Relaxed structures: Fd-3m La2Hf2O7(110) on F-43m AlSb(110)

1 cell of La2Hf2O7(110) on 3 of AlSb(110), with [1-10] along [1-1-2]; the film is strained by −0.5% and −0.5% in the plane and +0.5% along its normal. The learned potential PET-MAD placed the film on the substrate, for up to three pairs of terminations. DFT then relaxed up to 6 Å on each side of the interface, with the rest of the substrate held and the rest of the film rigid, and the same atoms of each slab alone.

The strained slab of Fd-3m La2Hf2O7(110) alone (20 Hf, 20 La and 70 O atoms), relaxed in r2SCAN+rVV10:
110
Lattice="4.3594 6.1652 0 -8.7189 6.1652 0 0 0 33.6" pbc="T T F"
O -0.05 0.634 7.082
O 2.357 4.04 7.082
La -0.043 3.187 7.283
Hf 2.426 6.062 7.428
O -2.318 1.967 7.64
O 0.345 5.734 7.64
O -1.655 4.324 8.835
O 0.99 2.454 9.126
La -7.52 6.183 9.065
La -5.362 9.233 9.066
O -3.265 10.086 9.15
Hf -3.094 2.921 9.247
O 2.97 5.677 9.244
Hf -0.812 6.148 9.248
O -5.178 6.816 9.153
O -0.534 8.156 9.157
O -4.051 4.134 10.628
O -2.275 6.647 10.628
O -2.19 2.038 10.742
O 0.322 5.59 10.742
Hf -4.307 6.199 10.903
La -2.066 9.238 10.873
La 0.242 2.982 11.211
Hf 2.347 6.118 11.179
O -0.068 0.479 11.444
O 2.499 4.11 11.445
O -6.215 5.632 11.434
O -4.41 8.187 11.435
O -3.561 5.671 12.947
O -1.01 8.491 12.927
La -3.207 3.146 12.982
O -0.988 3.852 12.984
Hf -7.471 6.111 12.985
La -1.061 6.179 12.982
O 1.574 6.665 12.979
O -7.116 8.185 12.985
Hf -5.28 9.211 12.986
O -3.549 10.286 13.018
O -0.069 0.478 14.544
O 2.495 4.108 14.544
O -6.225 5.654 14.543
O -4.431 8.189 14.545
La 0.123 3.065 14.884
Hf 2.303 6.148 14.884
Hf -4.238 6.15 14.885
La -2.057 9.231 14.885
O -2.252 2.023 15.226
O -4.041 4.111 15.228
O 0.313 5.654 15.225
O -2.249 6.643 15.227
O 1.205 2.3 16.793
Hf -3.147 3.066 16.793
O -1.348 4.107 16.796
O 3.001 5.656 16.793
La -7.508 6.148 16.792
Hf -0.966 6.148 16.792
O -4.94 6.642 16.792
O -0.585 8.19 16.79
La -5.328 9.231 16.792
O -3.14 9.997 16.793
O -2.252 2.024 18.36
O -4.044 4.108 18.359
O 0.314 5.654 18.358
O -2.248 6.643 18.359
La 0.123 3.066 18.7
Hf -4.236 6.148 18.699
Hf 2.301 6.15 18.7
La -2.057 9.23 18.699
O -0.069 0.478 19.042
O 2.499 4.111 19.043
O -6.226 5.654 19.04
O -4.432 8.188 19.041
La -3.148 3.066 20.607
O -0.96 3.832 20.608
O -3.538 5.656 20.608
Hf -7.506 6.148 20.607
La -0.969 6.148 20.607
O 1.6 6.642 20.607
O -7.124 8.19 20.605
O -0.975 8.465 20.608
Hf -5.327 9.231 20.608
O -3.528 10.272 20.611
O -0.075 0.506 22.145
O 2.471 4.107 22.148
O -6.22 5.655 22.136
O -4.434 8.186 22.139
La 0.242 2.977 22.414
Hf 2.354 6.112 22.439
Hf -4.29 6.186 22.631
La -2.074 9.248 22.653
O -2.208 2.026 22.836
O 0.328 5.612 22.835
O -4.048 4.127 22.942
O -2.268 6.65 22.945
Hf -3.097 2.918 24.341
O 2.999 5.661 24.339
Hf -0.809 6.155 24.338
O -5.159 6.803 24.413
O -0.537 8.16 24.426
O -3.251 10.078 24.395
O 0.997 2.446 24.471
La -7.472 6.162 24.536
La -5.328 9.198 24.523
O -1.615 4.298 24.711
O -2.309 1.955 25.936
O 0.359 5.731 25.937
Hf 2.445 6.053 26.154
La -0.019 3.183 26.301
O -0.028 0.613 26.508
O 2.379 4.027 26.501
